Relaxed crystal structures

AlVMoO7 (P21), relaxed in r2SCAN:
{"group": "P2_1", "cell": {"a": 5.009, "b": 7.852, "c": 7.785, "beta": 102.74}, "sites": [["Al", "2a", 0.2274, 0.245, 0.2548], ["V", "2a", 0.2268, 0.9971, 0.6142], ["Mo", "2a", 0.5975, 0.0713, 1.0028], ["O", "2a", 0.3969, 0.058, 0.1598], ["O", "2a", 0.8948, 0.1874, 0.0856], ["O", "2a", 0.3164, 0.3627, 0.0455], ["O", "2a", 0.5633, 0.3313, 0.384], ["O", "2a", 0.0547, 0.4348, 0.3183], ["O", "2a", 0.1494, 0.1044, 0.4233], ["O", "2a", 0.4156, 0.1404, 0.7839]]}

AlAsO4 (Cmcm), relaxed in PBEsol:
{"group": "Cmcm", "cell": {"a": 5.307, "b": 7.9, "c": 6.022}, "sites": [["Al", "4a", 0, 0, 0], ["As", "4c", 0, 0.3459, 0.25], ["O", "8f", 0, 0.2311, 0.0185], ["O", "8g", 0.2598, 0.4802, 0.25]]}

NaAlGe2O6 (P1), relaxed in r2SCAN:
{"group": "P1", "cell": {"a": 8.979, "b": 5.118, "c": 7.623, "alpha": 90.33, "beta": 114.34, "gamma": 89.86}, "sites": [["Na", "1a", 0.33, 0.36, 0.23], ["Na", "1a", 0.6773, 0.8556, 0.7762], ["Al", "1a", 0.1064, 0.8206, 0.0903], ["Ge", "1a", 0.9036, 0.3222, 0.9203], ["Ge", "1a", 0.115, 0.803, 0.5094], ["Ge", "1a", 0.8958, 0.3094, 0.4965], ["Ge", "1a", 0.3897, 0.873, 0.9401], ["Al", "1a", 0.6219, 0.3753, 0.0716], ["O", "1a", 0.2736, 0.7243, 0.0444], ["O", "1a", 0.7361, 0.2242, 0.9614], ["O", "1a", 0.0819, 0.1594, 0.0646], ["O", "1a", 0.9264, 0.6593, 0.9385], ["O", "1a", 0.1741, 0.7101, 0.3287], ["O", "1a", 0.836, 0.2085, 0.679], ["O", "1a", 0.0576, 0.5308, 0.6059], ["O", "1a", 0.9561, 1.0301, 0.4087], ["O", "1a", 0.2787, 0.9565, 0.6951], ["O", "1a", 0.7326, 0.4526, 0.3148], ["O", "1a", 0.5429, 0.6635, 0.9415], ["O", "1a", 0.4657, 0.1635, 0.0633]]}

NaAlGe2O6 (C2), relaxed in r2SCAN:
{"group": "C2", "cell": {"a": 9.736, "b": 8.666, "c": 5.425, "beta": 106.12}, "sites": [["Na", "2a", 0, 0.3016, 0], ["Na", "2b", 0, 0.6662, 0.5], ["Ge", "2a", 0, 0.8899, 0], ["Ge", "2b", 0, 0.0727, 0.5], ["Al", "4c", 0.2904, 0.081, 0.9679], ["Ge", "4c", 0.2944, 0.8889, 0.4706], ["O", "4c", 0.0976, 0.0616, 0.8616], ["O", "4c", 0.1024, 0.9017, 0.3767], ["O", "4c", 0.3659, 0.2619, 0.051], ["O", "4c", 0.3637, 0.7041, 0.5602], ["O", "4c", 0.3596, 0.0015, 0.7373], ["O", "4c", 0.359, 0.9648, 0.2347]]}
